Relaxed crystal structures

La4Sc4CO10 (C2/m), relaxed in r2SCAN:
{"group": "I2/m", "cell": {"a": 5.811, "b": 15.612, "c": 5.891, "beta": 93.23}, "sites": [["La", "8j", 0.2381, 0.123, 0.2349], ["Sc", "4f", 0.25, 0.25, 0.75], ["Sc", "4i", 0.7503, 0, 0.2622], ["O", "2b", 0, 0.5, 0], ["O", "2c", 0.5, 0.5, 0], ["O", "4h", 0, 0.2075, 0.5], ["O", "4g", 0, 0.2312, 0], ["O", "8j", 0.647, 0.1237, 0.1919], ["C", "2a", 0, 0, 0]]}

La4Sc4BO11 (C2/m), relaxed in r2SCAN:
{"group": "I2/m", "cell": {"a": 5.868, "b": 16.154, "c": 5.927, "beta": 93.47}, "sites": [["La", "8j", 0.2509, 0.1256, 0.2778], ["Sc", "4f", 0.25, 0.25, 0.75], ["Sc", "4i", 0.7185, 0, 0.2641], ["O", "2b", 0, 0.5, 0], ["O", "2c", 0.5, 0.5, 0], ["O", "2d", 0.5, 0, 0], ["O", "4h", 0, 0.2264, 0.5], ["O", "4g", 0, 0.2132, 0], ["O", "8j", 0.6562, 0.1293, 0.2989], ["B", "2a", 0, 0, 0]]}

La4Sc4BO10 (C2/m), relaxed in r2SCAN:
{"group": "I2/m", "cell": {"a": 5.862, "b": 15.852, "c": 5.851, "beta": 93.58}, "sites": [["La", "8j", 0.2448, 0.127, 0.2389], ["Sc", "4f", 0.25, 0.25, 0.75], ["Sc", "4i", 0.7408, 0, 0.2667], ["O", "2b", 0, 0.5, 0], ["O", "2c", 0.5, 0.5, 0], ["O", "4h", 0, 0.2108, 0.5], ["O", "4g", 0, 0.2306, 0], ["O", "8j", 0.6466, 0.1247, 0.2023], ["B", "2a", 0, 0, 0]]}
